Relaxed structures: R-3m NaYS2(0001) on I41/amd YPO4(100)

6 cells of NaYS2(0001) on 2 of YPO4(100), with [1-100] along [010]; the film is strained by +1.4% and +0.1% in the plane and −0.5% along its normal. The learned potential PET-MAD placed the film on the substrate, for up to three pairs of terminations. DFT then relaxed up to 6 Å on each side of the interface, with the rest of the substrate held and the rest of the film rigid, and the same atoms of each slab alone.

The interface (18 Na, 96 O, 24 P, 36 S and 42 Y atoms), relaxed in r2SCAN+rVV10:
216
Lattice="0 6.8611 0 -12.0437 0 0 0 0 53.76" pbc="T T F"
O -6.538 0 6.91
O -0.516 0 6.91
O -7.014 3.429 6.91
O -0.992 3.429 6.91
P -7.546 0 8.032
P -1.524 0 8.032
O -8.552 1.186 8.021
O -2.53 1.186 8.021
O -11.021 2.244 8.021
O -4.999 2.244 8.021
P -12.027 3.431 8.031
P -6.005 3.431 8.031
O -11.023 4.618 8.017
O -5.001 4.618 8.017
O -8.551 5.674 8.018
O -2.529 5.674 8.018
Y -10.633 0 8.152
Y -4.612 0 8.152
Y -8.941 3.431 8.154
Y -2.919 3.431 8.154
O -6.895 3.432 9.32
O -0.873 3.432 9.32
O -6.655 6.86 9.32
O -0.633 6.86 9.32
O -9.563 3.433 10.337
O -3.541 3.433 10.337
O -10.011 6.859 10.337
O -3.989 6.859 10.337
P -9.042 0 11.538
Y -6.04 0.001 11.534
P -3.02 0 11.538
Y -0.018 0.001 11.534
O -8.088 1.206 11.539
O -2.066 1.206 11.539
O -11.485 2.226 11.54
O -5.463 2.226 11.54
P -10.53 3.431 11.539
Y -7.51 3.432 11.533
P -4.508 3.431 11.539
Y -1.488 3.432 11.533
O -11.486 4.636 11.542
O -5.464 4.636 11.542
O -8.086 5.656 11.541
O -2.064 5.656 11.541
O -9.989 0 12.748
O -3.967 0 12.748
O -9.582 3.431 12.748
O -3.56 3.431 12.748
O -6.571 0 13.772
O -0.549 0 13.772
O -6.978 3.431 13.772
O -0.956 3.431 13.772
Y -10.538 0 14.975
P -7.527 0 14.975
Y -4.516 0 14.975
P -1.505 0 14.975
O -8.484 1.204 14.975
O -2.462 1.204 14.975
O -11.087 2.227 14.975
O -5.065 2.227 14.975
Y -9.033 3.431 14.975
P -6.022 3.431 14.975
Y -3.011 3.431 14.975
P 0 3.431 14.975
O -11.087 4.634 14.975
O -5.065 4.634 14.975
O -8.484 5.658 14.975
O -2.462 5.658 14.975
O -6.571 0 16.179
O -0.549 0 16.179
O -6.978 3.431 16.179
O -0.956 3.431 16.179
O -9.989 0 17.202
O -3.967 0 17.202
O -9.582 3.431 17.202
O -3.56 3.431 17.202
P -9.033 0 18.406
Y -6.022 0 18.406
P -3.011 0 18.406
Y 0 0 18.406
O -8.076 1.204 18.406
O -2.054 1.204 18.406
O -11.495 2.227 18.406
O -5.473 2.227 18.406
P -10.538 3.431 18.406
Y -7.527 3.431 18.406
P -4.516 3.431 18.406
Y -1.505 3.431 18.406
O -11.495 4.634 18.406
O -5.473 4.634 18.406
O -8.076 5.658 18.406
O -2.054 5.658 18.406
O -9.989 0 19.609
O -3.967 0 19.609
O -9.582 3.431 19.609
O -3.56 3.431 19.609
O -6.571 0 20.633
O -0.549 0 20.633
O -6.978 3.431 20.633
O -0.956 3.431 20.633
Y -10.527 0.001 21.835
P -7.522 0.001 21.841
Y -4.504 0.004 21.831
P -1.497 0 21.844
O -8.48 1.206 21.836
O -2.451 1.208 21.837
O -11.097 2.221 21.836
O -5.077 2.228 21.846
Y -9.051 3.427 21.849
P -6.035 3.434 21.846
Y -3.024 3.432 21.827
P -0.009 3.428 21.845
O -11.094 4.635 21.85
O -5.079 4.641 21.844
O -8.479 5.655 21.848
O -2.453 5.654 21.841
O -6.557 0.009 23.046
O -7.008 3.434 23.047
O -0.53 6.86 23.05
O -0.969 3.424 23.055
O -3.884 0.028 24.021
O -3.625 3.447 24.019
O -9.922 0.035 24.054
O -9.689 3.366 24.076
Y -5.948 0 25.233
P -9.019 0.017 25.323
P -2.988 0.038 25.294
O -1.964 1.208 25.337
O -5.55 2.255 25.289
P -4.55 3.444 25.269
Y -7.594 3.463 25.269
Y -1.608 3.47 25.252
O -5.53 4.643 25.277
O -8.038 5.681 25.307
O -2.018 5.689 25.322
Y -11.963 6.827 25.26
O -8 1.198 25.396
P -10.555 3.411 25.372
O -11.536 4.615 25.356
O -11.593 2.246 25.494
O -4.002 0.098 26.413
O -3.574 3.405 26.42
O -10.013 0.066 26.462
O -9.52 3.402 26.475
Na -8.825 1.638 27.955
Na -4.3 1.778 27.973
Na -0.328 1.794 28.16
S -6.531 2.87 29.171
S -0.436 6.322 29.335
S -2.375 2.91 29.393
S -8.481 6.32 29.436
S -4.474 6.347 29.439
S -10.507 2.904 29.53
Y -4.476 4.069 30.807
Y -6.478 0.589 30.858
Y -2.464 0.583 30.9
Y -8.459 4.056 30.86
Y -0.445 4.07 30.94
Y -10.47 0.574 30.96
S -4.476 1.789 32.344
S -0.465 1.736 32.42
S -8.45 1.762 32.397
S -6.455 5.149 32.364
S -10.472 5.16 32.431
S -2.481 5.164 32.387
Na -10.485 2.886 34.158
Na -6.47 2.886 34.158
Na -2.456 2.886 34.158
Na -8.477 6.317 34.158
Na -4.463 6.317 34.158
Na -0.448 6.317 34.158
S -10.485 0.604 35.915
S -6.47 0.604 35.915
S -2.456 0.604 35.915
S -8.478 4.034 35.915
S -4.463 4.034 35.915
S -0.448 4.034 35.915
Y -8.477 1.742 37.419
Y -4.463 1.742 37.419
Y -0.448 1.742 37.419
Y -10.485 5.173 37.419
Y -6.47 5.173 37.419
Y -2.455 5.173 37.419
S -10.485 2.881 38.922
S -6.47 2.881 38.922
S -2.456 2.881 38.922
S -8.477 6.312 38.922
S -4.463 6.312 38.922
S -0.448 6.312 38.922
Na -10.485 0.599 40.68
Na -6.47 0.599 40.68
Na -2.456 0.599 40.68
Na -8.477 4.03 40.68
Na -4.463 4.03 40.68
Na -0.448 4.03 40.68
S -8.479 1.716 42.453
S -4.465 1.716 42.453
S -0.45 1.716 42.453
S -10.486 5.199 42.452
S -6.472 5.199 42.452
S -2.457 5.199 42.452
Y -10.488 2.9 43.915
Y -6.473 2.9 43.915
Y -2.459 2.9 43.915
Y -8.48 6.283 43.982
Y -4.465 6.283 43.982
Y -0.451 6.283 43.982
S -8.479 4.002 45.422
S -4.464 4.002 45.422
S -0.45 4.002 45.422
S -10.486 0.608 45.483
S -6.471 0.608 45.483
S -2.457 0.608 45.483
Na -8.479 1.751 46.824
Na -4.465 1.751 46.824
Na -0.45 1.751 46.824

The strained slab of R-3m NaYS2(0001) alone (18 Na, 36 S and 18 Y atoms), relaxed in r2SCAN+rVV10:
72
Lattice="0 6.8611 0 -12.0437 0 0 0 0 32" pbc="T T F"
Na -8.517 1.745 6.598
Na -4.502 1.744 6.598
Na -0.488 1.744 6.597
S -10.524 2.893 7.933
S -6.51 2.894 7.933
S -2.495 2.893 7.933
S -8.515 6.356 8.001
S -4.502 6.355 8
S -0.487 6.355 8.001
Y -8.516 4.072 9.436
Y -4.501 4.072 9.436
Y -0.486 4.071 9.435
Y -10.524 0.594 9.504
Y -6.509 0.595 9.504
Y -2.494 0.594 9.503
S -8.518 1.781 10.969
S -4.503 1.782 10.969
S -0.488 1.781 10.969
S -10.524 5.159 10.969
S -6.51 5.159 10.969
S -2.495 5.159 10.968
Na -10.525 2.897 12.737
Na -6.511 2.897 12.737
Na -2.496 2.897 12.737
Na -8.518 6.328 12.737
Na -4.503 6.328 12.737
Na -0.489 6.328 12.737
S -10.525 0.615 14.494
S -6.511 0.615 14.494
S -2.496 0.615 14.494
S -8.518 4.045 14.494
S -4.504 4.045 14.494
S -0.489 4.045 14.494
Y -8.518 1.754 15.998
Y -4.503 1.754 15.998
Y -0.489 1.754 15.998
Y -10.525 5.184 15.998
Y -6.511 5.184 15.998
Y -2.496 5.184 15.998
S -10.525 2.892 17.502
S -6.511 2.892 17.502
S -2.496 2.892 17.502
S -8.518 6.323 17.502
S -4.503 6.323 17.502
S -0.489 6.323 17.502
Na -10.525 0.61 19.259
Na -6.511 0.61 19.259
Na -2.496 0.61 19.259
Na -8.518 4.041 19.259
Na -4.503 4.041 19.259
Na -0.489 4.041 19.259
S -8.52 1.728 21.032
S -4.505 1.728 21.032
S -0.491 1.728 21.032
S -10.527 5.21 21.031
S -6.512 5.21 21.031
S -2.498 5.21 21.031
Y -10.528 2.911 22.494
Y -6.514 2.911 22.494
Y -2.499 2.911 22.494
Y -8.521 6.294 22.562
Y -4.506 6.294 22.562
Y -0.491 6.294 22.562
S -8.52 4.013 24.002
S -4.505 4.013 24.002
S -0.49 4.013 24.002
S -10.526 0.619 24.062
S -6.512 0.619 24.062
S -2.497 0.619 24.062
Na -8.52 1.762 25.403
Na -4.505 1.762 25.403
Na -0.491 1.762 25.403
